Relaxed crystal structures

NiMnO3 (P-31c), relaxed in r2SCAN+U:
{"group": "P-31c", "cell": {"a": 4.896, "c": 9.191}, "sites": [["Ni", "4f", "1/3", "2/3", 0.5375], ["Mn", "2a", 0, 0, 0.25], ["Mn", "2c", "1/3", "2/3", 0.25], ["O", "12i", 0.3069, 0.3404, 0.3674]]}

Ni4Mn5O14 (P-1), relaxed in r2SCAN+U:
{"group": "P-1", "cell": {"a": 4.877, "b": 10.234, "c": 5.405, "alpha": 59.81, "beta": 92.23, "gamma": 76.3}, "sites": [["Ni", "2i", 0.9517, 0.1657, 0.4202], ["Ni", "2i", 0.209, 0.5893, 0.4337], ["Mn", "1a", 0, 0, 0], ["Mn", "2i", 0.4276, 0.1486, -0.0046], ["Mn", "2i", 0.2901, 0.4218, 0.0261], ["O", "2i", 0.3656, 0.9405, 0.2127], ["O", "2i", 0.8061, 0.066, 0.2324], ["O", "2i", 0.9318, 0.8024, 0.2368], ["O", "2i", 0.2683, 0.2174, 0.2265], ["O", "2i", 0.5381, 0.6442, 0.2244], ["O", "2i", 0.6524, 0.3759, 0.2375], ["O", "2i", 0.0644, 0.4947, 0.2343]]}

Ni2Mn3O8 (C2/m), relaxed in HSE06:
{"group": "C2/m", "cell": {"a": 9.454, "b": 5.661, "c": 4.849, "beta": 97.23}, "sites": [["Ni", "4i", 0.2897, 0, 0.4393], ["Mn", "2c", 0, 0, 0.5], ["Mn", "4g", 0, 0.2565, 0], ["O", "8j", 0.1158, 0.2282, 0.3515], ["O", "4i", 0.1014, 0, 0.8519], ["O", "4i", 0.6062, 0, 0.8837]]}

Ni2Mn3O8 (P4332), relaxed in r2SCAN+U:
{"group": "P4_332", "cell": {"a": 8.119}, "sites": [["Ni", "4a", 0.125, 0.125, 0.125], ["Ni", "4b", 0.625, 0.625, 0.625], ["Mn", "12d", 0.125, 0.3837, 0.8663], ["O", "8c", 0.3841, 0.3841, 0.3841], ["O", "24e", 0.1529, 0.8654, 0.1254]]}

Ni2Mn3O8 (P63mc), relaxed in r2SCAN+U:
{"group": "P6_3mc", "cell": {"a": 5.701, "c": 9.349}, "sites": [["Ni", "2b", "1/3", "2/3", 0.94], ["Ni", "2b", "1/3", "2/3", 0.5385], ["Mn", "6c", 0.1634, 0.8366, 0.2568], ["O", "2a", 0, 0, 0.3616], ["O", "2b", "1/3", "2/3", 0.1537], ["O", "6c", 0.4837, 0.5163, 0.3752], ["O", "6c", 0.1589, 0.8411, 0.6533]]}
